Relaxed surfaces of Ni3Zn3Ge4 (Im-3m)

Miller indices refer to the conventional cell with roughly a = 8.3 Å. A slab's termination, or an adsorbate's site, needn't be the most stable one. Unless it was free, the lattice is the bulk crystal's, which may come from another functional.

A (111) slab (40 Ge, 30 Ni and 30 Zn atoms), relaxed in r2SCAN:
100
Lattice="11.817 0 0 5.9085 10.2338 0 0 0 25.9514" pbc="T T F"
Ge 0 0 7.069
Ge 11.817 4.752 7.791
Ge 10.024 7.858 7.791
Ge 13.61 7.858 7.791
Ni 1.96 1.132 7.89
Ni 9.857 1.132 7.89
Ni 5.908 7.971 7.89
Zn 4.343 0.877 8.188
Zn 7.474 0.877 8.188
Zn 2.931 3.322 8.188
Zn 8.886 3.322 8.188
Zn 4.497 6.035 8.188
Zn 7.32 6.035 8.188
Ge 11.817 2.29 8.535
Ge 7.892 9.089 8.535
Ge 15.742 9.089 8.535
Ni 9.782 5.648 8.643
Ni 13.852 5.648 8.643
Ni 11.817 9.172 8.643
Ge 5.908 3.411 9.176
Ge 11.817 6.823 9.401
Ni 5.908 1.081 10.083
Ni 3.89 4.576 10.083
Ni 7.927 4.576 10.083
Ge 1.923 1.11 10.219
Ge 9.894 1.11 10.219
Ge 5.908 8.014 10.219
Zn 10.357 4.259 10.576
Zn 13.277 4.259 10.576
Zn 8.866 6.84 10.576
Zn 14.767 6.84 10.576
Zn 10.327 9.369 10.576
Zn 13.307 9.369 10.576
Ge 4.012 2.316 10.93
Ge 7.805 2.316 10.93
Ge 5.908 5.602 10.93
Ni 11.817 2.327 11.006
Ni 7.923 9.071 11.006
Ni 15.711 9.071 11.006
Ge 0 0 11.74
Ge 11.817 6.823 11.859
Ge 5.908 1.173 12.528
Ge 3.97 4.53 12.528
Ge 7.847 4.53 12.528
Ni 11.817 4.508 12.586
Ni 9.813 7.98 12.586
Ni 13.821 7.98 12.586
Zn 2.974 0 12.976
Zn 8.843 0 12.976
Zn 1.487 2.575 12.976
Zn 10.33 2.575 12.976
Zn 4.422 7.659 12.976
Zn 7.395 7.659 12.976
Ni 3.904 2.254 13.365
Ni 7.913 2.254 13.365
Ni 5.908 5.725 13.365
Ge 9.879 5.703 13.423
Ge 13.755 5.703 13.423
Ge 11.817 9.061 13.423
Ge 5.908 3.411 14.092
Ge 0 0 14.211
Ni 2.015 1.163 14.945
Ni 9.802 1.163 14.945
Ni 5.908 7.907 14.945
Ge 11.817 4.632 15.022
Ge 9.92 7.918 15.022
Ge 13.714 7.918 15.022
Zn 4.418 0.865 15.375
Zn 7.399 0.865 15.375
Zn 2.958 3.394 15.375
Zn 8.859 3.394 15.375
Zn 4.448 5.975 15.375
Zn 7.369 5.975 15.375
Ge 11.817 2.22 15.733
Ge 7.831 9.124 15.733
Ge 15.803 9.124 15.733
Ni 9.799 5.657 15.869
Ni 13.835 5.657 15.869
Ni 11.817 9.153 15.869
Ge 5.908 3.411 16.55
Ge 11.817 6.823 16.776
Ni 5.908 1.062 17.309
Ni 3.874 4.586 17.309
Ni 7.943 4.586 17.309
Ge 1.984 1.145 17.417
Ge 9.833 1.145 17.417
Ge 5.908 7.943 17.417
Zn 10.405 4.199 17.764
Zn 13.229 4.199 17.764
Zn 8.839 6.912 17.764
Zn 14.795 6.912 17.764
Zn 10.251 9.357 17.764
Zn 13.383 9.357 17.764
Ni 11.817 2.263 18.062
Ni 7.868 9.102 18.062
Ni 15.766 9.102 18.062
Ge 4.115 2.376 18.161
Ge 7.702 2.376 18.161
Ge 5.908 5.482 18.161
Ge 0 0 18.883

A (411) slab (48 Ge, 36 Ni and 36 Zn atoms), relaxed in r2SCAN:
120
Lattice="11.817 0 0 -5.9085 12.5338 0 0 0 27.2248" pbc="T T F"
Ge 0 6.742 7.605
Ge 5.908 7.196 7.606
Ni 5.908 9.337 8.436
Zn 4.351 5.305 8.499
Zn 7.466 5.305 8.499
Ni -1.991 6.059 8.543
Ni 1.991 6.059 8.543
Ge -3.62 10.057 8.509
Ge 3.62 10.057 8.509
Ge 1.914 3.713 8.792
Ge 9.903 3.713 8.792
Ge 5.908 11.694 8.764
Zn 1.412 1.29 9.035
Zn 10.405 1.29 9.035
Ni 3.933 7.744 8.975
Ni 7.884 7.744 8.975
Zn -1.48 8.394 9.197
Zn 1.48 8.394 9.197
Ni 5.908 3.549 9.26
Ge 5.908 1.169 9.644
Ge 0 5.294 9.743
Zn -1.437 11.079 10.067
Zn 1.437 11.079 10.067
Ge 5.908 7.494 10.323
Ni -3.858 11.702 10.268
Ni 3.858 11.702 10.268
Ge 3.881 3.181 10.356
Ge 7.936 3.181 10.356
Ni 0 3.069 10.46
Zn 2.985 6.29 10.736
Zn 8.832 6.29 10.736
Ni 3.869 0.825 10.929
Ni 7.948 0.825 10.929
Ni 0 9.268 10.946
Ge -3.98 9.294 10.997
Ge 3.98 9.294 10.997
Ge 5.908 5.039 11.06
Zn 1.515 1.319 11.493
Zn 10.302 1.319 11.493
Ge 5.908 11.164 11.454
Ge 0 6.919 11.676
Zn -1.488 4.154 12.134
Zn 1.488 4.154 12.134
Ge 5.908 0.499 12.206
Ni 3.905 4.683 12.347
Ni 7.912 4.683 12.347
Ge -1.916 8.795 12.297
Ge 1.916 8.795 12.297
Ni 5.908 8.827 12.316
Zn -2.938 11.775 12.592
Zn 2.938 11.775 12.592
Ge 3.954 2.311 12.877
Ge 7.863 2.311 12.877
Ge 0 10.644 12.942
Ni 0 2.36 13.048
Ni -2.014 6.457 12.966
Ni 2.014 6.457 12.966
Zn 4.443 6.979 13.141
Zn 7.374 6.979 13.141
Ge 5.908 4.196 13.619
Ge 5.908 12.516 13.606
Zn -4.443 9.732 14.083
Zn 4.443 9.732 14.083
Ni 5.908 1.818 14.177
Ge 1.955 1.867 14.348
Ge 9.862 1.867 14.348
Ge 0 6.068 14.283
Ni -2.014 10.254 14.259
Ni 2.014 10.254 14.259
Zn 2.938 4.936 14.633
Zn 8.879 4.936 14.633
Ge -1.916 7.916 14.928
Ge 1.916 7.916 14.928
Ni 5.908 7.884 14.908
Ni -3.905 12.029 14.878
Ni 3.905 12.029 14.878
Ge 0 3.679 15.019
Zn 4.42 0.024 15.091
Zn 7.397 0.024 15.091
Ge 0 9.793 15.549
Zn 4.394 2.859 15.731
Zn 7.423 2.859 15.731
Ge 5.908 5.547 15.771
Ge 3.98 7.418 16.227
Ge 7.837 7.418 16.227
Ge 5.908 11.672 16.165
Ni 2.04 3.353 16.296
Ni 9.777 3.353 16.296
Ni 0 7.444 16.279
Zn -2.985 10.421 16.489
Zn 2.985 10.421 16.489
Ni 5.908 1.109 16.765
Ge 2.027 0.997 16.868
Ge 9.79 0.997 16.868
Ge 5.908 9.218 16.901
Ni 3.858 5.009 16.957
Ni 7.959 5.009 16.957
Zn -1.437 5.633 17.157
Zn 1.437 5.633 17.157
Ge 0 11.418 17.482
Ge 0 3.009 17.581
Ni 0 0.629 17.965
Zn -1.48 8.317 18.028
Zn 1.48 8.317 18.028
Zn 4.496 2.888 18.19
Zn 7.321 2.888 18.19
Ni -3.933 8.967 18.249
Ni 3.933 8.967 18.249
Ge 3.995 0.465 18.432
Ge 7.822 0.465 18.432
Ge 5.908 5.018 18.461
Ge 3.62 6.655 18.716
Ge 8.197 6.655 18.716
Ni -1.991 10.653 18.681
Ni 1.991 10.653 18.681
Zn -4.351 11.407 18.726
Zn 4.351 11.407 18.726
Ni 5.908 7.375 18.788
Ge 5.908 9.516 19.619
Ge 0 9.97 19.62

A (211) slab (24 Ge, 18 Ni and 18 Zn atoms), relaxed in r2SCAN:
60
Lattice="7.2364 0 0 0 11.817 0 0 0 24.2138" pbc="T T F"
Ge 2.29 11.72 7.328
Zn 0.717 2.061 7.549
Ge 5.471 1.88 7.874
Zn 3.719 4.482 7.956
Zn 3.72 7.303 7.985
Ge 0.89 5.917 8.068
Ni 3.117 2.013 8.172
Ge 5.545 10.017 8.173
Ni 5.704 5.913 8.271
Ni 3.196 9.788 8.27
Ge 4.077 0.077 9.231
Ni 1.644 3.845 9.165
Ge 6.452 3.898 9.226
Ni 1.701 7.931 9.222
Ge 6.538 7.898 9.225
Ni 6.474 0.074 9.321
Zn 1.095 10.326 9.434
Zn 1.357 1.416 9.833
Ge 2.336 5.869 10.337
Zn 3.644 2.979 10.394
Zn 3.623 8.869 10.447
Ge 4.866 5.907 10.458
Zn 6.038 10.326 11.224
Zn 6.047 1.501 11.253
Ge 0.767 3.957 11.46
Ge 0.8 7.864 11.469
Ni 5.598 7.916 11.532
Ni 5.59 3.901 11.552
Ni 0.76 11.787 11.594
Ge 3.202 11.801 11.577
Ni 1.652 5.939 12.62
Ge 6.447 5.925 12.637
Ni 4.058 2.008 12.662
Ni 4.05 9.81 12.682
Ge 1.612 9.861 12.744
Ge 1.645 1.952 12.754
Zn 3.602 4.408 12.961
Zn 3.61 7.4 12.99
Ge 4.783 0.002 13.755
Zn 6.004 2.93 13.82
Zn 6.026 8.857 13.767
Ge 0.076 0.039 13.877
Zn 1.056 4.493 14.381
Zn 1.318 7.399 14.78
Ni 3.175 5.834 14.893
Ge 3.196 2.01 14.988
Ni 0.768 2.064 15.048
Ge 5.572 5.831 14.983
Ni 0.711 9.794 14.991
Ge 3.111 9.827 14.989
Ni 6.452 7.938 15.944
Ni 3.945 11.813 15.942
Ni 6.531 3.895 16.042
Ge 4.103 7.709 16.041
Ge 1.522 11.809 16.145
Zn 5.929 10.423 16.228
Zn 5.93 1.427 16.258
Ge 4.178 4.028 16.34
Zn 1.695 3.848 16.665
Ge 0.122 6.006 16.886

A (110) slab (32 Ge, 24 Ni and 24 Zn atoms), relaxed in r2SCAN:
80
Lattice="8.3559 0 0 0 11.817 0 0 0 25.797" pbc="T T F"
Zn 6.267 2.954 7.368
Zn 6.267 8.863 7.368
Ge 2.767 0 7.945
Ge 5.691 0 7.938
Ge 1.411 5.908 7.945
Ge 6.842 5.908 7.938
Ni 4.269 1.88 8.078
Ni 8.264 4.028 8.078
Ni 8.264 7.789 8.078
Ni 4.269 9.937 8.078
Zn 8.315 1.601 8.487
Zn 4.219 4.308 8.487
Zn 4.219 7.509 8.487
Zn 8.315 10.216 8.487
Ni 1.252 0 9.903
Ge 2.773 1.897 9.884
Ge 1.405 4.011 9.884
Ni 2.926 5.908 9.903
Ge 1.405 7.806 9.884
Ge 2.773 9.92 9.884
Ni 7.06 0 9.954
Ge 5.578 1.885 10.027
Ge 6.955 4.023 10.027
Ni 5.474 5.908 9.954
Ge 6.955 7.794 10.027
Ge 5.578 9.932 10.027
Zn 0.011 1.489 11.439
Zn 4.167 4.42 11.439
Zn 4.167 7.397 11.439
Zn 0.011 10.328 11.439
Ge 2.783 0 11.838
Ge 1.395 5.908 11.838
Ge 5.519 0 11.933
Ni 4.157 2.002 11.932
Ni 0.021 3.906 11.932
Ge 7.015 5.908 11.933
Ni 0.021 7.911 11.932
Ni 4.157 9.815 11.932
Zn 2.089 2.954 12.893
Zn 6.267 2.954 12.904
Zn 2.089 8.863 12.893
Zn 6.267 8.863 12.904
Ge 1.341 0 13.864
Ni 8.335 2.002 13.865
Ni 4.199 3.906 13.865
Ge 2.837 5.908 13.864
Ni 4.199 7.911 13.865
Ni 8.335 9.815 13.865
Ge 6.961 0 13.959
Ge 5.573 5.908 13.959
Zn 4.189 1.489 14.358
Zn 8.345 4.42 14.358
Zn 8.345 7.397 14.358
Zn 4.189 10.328 14.358
Ni 2.882 0 15.843
Ge 1.4 1.885 15.77
Ge 2.777 4.023 15.77
Ni 1.296 5.908 15.843
Ge 2.777 7.794 15.77
Ge 1.4 9.932 15.77
Ni 5.43 0 15.894
Ge 6.951 1.897 15.913
Ge 5.583 4.011 15.913
Ni 7.104 5.908 15.894
Ge 5.583 7.806 15.913
Ge 6.951 9.92 15.913
Zn 4.137 1.601 17.31
Zn 0.041 4.308 17.31
Zn 0.041 7.509 17.31
Zn 4.137 10.216 17.31
Ni 0.092 1.88 17.719
Ni 4.086 4.028 17.719
Ni 4.086 7.789 17.719
Ni 0.092 9.937 17.719
Ge 1.513 0 17.859
Ge 6.945 0 17.852
Ge 2.665 5.908 17.859
Ge 5.589 5.908 17.852
Zn 2.089 2.954 18.429
Zn 2.089 8.863 18.429
